Relaxed structures: Fm-3m Co2MnGe(100) on Fm-3m MgO(100)

1 cell of Co2MnGe(100) on 2 of MgO(100), with [01-1] along [001]; the film is strained by +4.4% and +4.4% in the plane and −4.8% along its normal. The learned potential PET-MAD placed the film on the substrate, for up to three pairs of terminations. DFT then relaxed up to 6 Å on each side of the interface, with the rest of the substrate held and the rest of the film rigid, and the same atoms of each slab alone.

The strained slab of Fm-3m Co2MnGe(100) alone (10 Co, 5 Ge and 5 Mn atoms), relaxed in r2SCAN+rVV10:
20
Lattice="2.9591 2.9591 0 -2.9591 2.9591 0 0 0 25.6" pbc="T T F"
Co -1.474 1.482 6.574
Co -1.474 4.439 6.574
Ge -2.954 2.96 8.029
Mn 0.005 2.96 8.055
Co -1.474 1.481 9.4
Co -1.474 4.439 9.4
Mn -2.954 2.96 10.754
Ge 0.005 2.96 10.765
Co -1.474 1.481 12.126
Co -1.475 4.44 12.126
Ge -2.954 2.96 13.474
Mn 0.005 2.96 13.474
Co -1.474 1.481 14.823
Co -1.475 4.44 14.823
Mn -2.954 2.96 16.172
Ge 0.005 2.96 16.172
Co -1.474 1.481 17.521
Co -1.475 4.44 17.521
Ge -2.954 2.96 18.87
Mn 0.005 2.96 18.87

The interface (10 Co, 5 Ge, 18 Mg, 5 Mn and 18 O atoms), relaxed in r2SCAN+rVV10:
56
Lattice="2.9591 2.9591 0 -2.9591 2.9591 0 0 0 44.8" pbc="T T F"
O 1.477 1.479 6.781
Mg -0.003 2.959 6.797
Mg 2.956 2.959 6.797
O 1.477 4.438 6.781
Mg 1.477 1.479 8.886
O -0.003 2.958 8.904
O 2.956 2.959 8.904
Mg 1.477 4.439 8.886
O 1.478 1.479 10.998
Mg -0.002 2.959 10.98
Mg 2.957 2.959 10.98
O 1.478 4.438 10.998
O 0 0 13.08
Mg -1.48 1.48 13.08
Mg 1.48 1.48 13.08
O 0 2.959 13.08
Mg 0 0 15.172
O -1.48 1.48 15.172
O 1.48 1.48 15.172
Mg 0 2.959 15.172
O 0 0 17.265
Mg -1.48 1.48 17.265
Mg 1.48 1.48 17.265
O 0 2.959 17.265
O 1.479 1.479 19.367
Mg -0.001 2.958 19.366
Mg 2.958 2.958 19.366
O 1.479 4.438 19.361
Mg 1.478 1.478 21.467
O -0.002 2.957 21.471
O 2.958 2.958 21.471
Mg 1.478 4.437 21.455
O 1.478 4.437 23.49
O 1.476 1.476 23.641
Mg -0.002 2.957 23.598
Mg 2.957 2.957 23.598
Mn 1.473 1.473 25.829
Ge 1.468 4.427 26.107
Co -0.011 2.948 27.204
Co 2.948 2.948 27.204
Ge -1.493 4.425 28.651
Mn 1.469 4.427 28.686
Co -0.013 2.946 29.998
Co -0.015 5.903 29.998
Mn -1.493 4.424 31.373
Ge 1.466 4.424 31.373
Co -0.014 2.945 32.722
Co -0.014 5.904 32.722
Ge -1.493 4.424 34.071
Mn 1.466 4.424 34.071
Co -0.014 2.945 35.42
Co -0.014 5.904 35.42
Mn -1.493 4.424 36.769
Ge 1.466 4.424 36.769
Co -0.014 2.945 38.118
Co -0.014 5.904 38.118

The strained slab of Fm-3m Co2MnGe(100) alone (10 Co, 5 Ge and 5 Mn atoms), relaxed in r2SCAN+rVV10:
20
Lattice="2.9591 2.9591 0 -2.9591 2.9591 0 0 0 25.6" pbc="T T F"
Mn -1.475 4.437 6.608
Ge -1.475 1.478 6.769
Co -2.954 2.957 7.997
Co 0.004 2.958 7.997
Mn -1.475 1.478 9.413
Ge -1.475 4.437 9.417
Co -2.954 2.957 10.759
Co 0.005 2.957 10.759
Ge -1.475 1.478 12.126
Mn -1.475 4.437 12.126
Co -2.954 2.957 13.474
Co 0.005 2.957 13.474
Mn -1.475 1.478 14.823
Ge -1.475 4.437 14.823
Co -2.954 2.957 16.172
Co 0.005 2.957 16.172
Ge -1.475 1.478 17.521
Mn -1.475 4.437 17.521
Co -2.954 2.957 18.87
Co 0.005 2.957 18.87
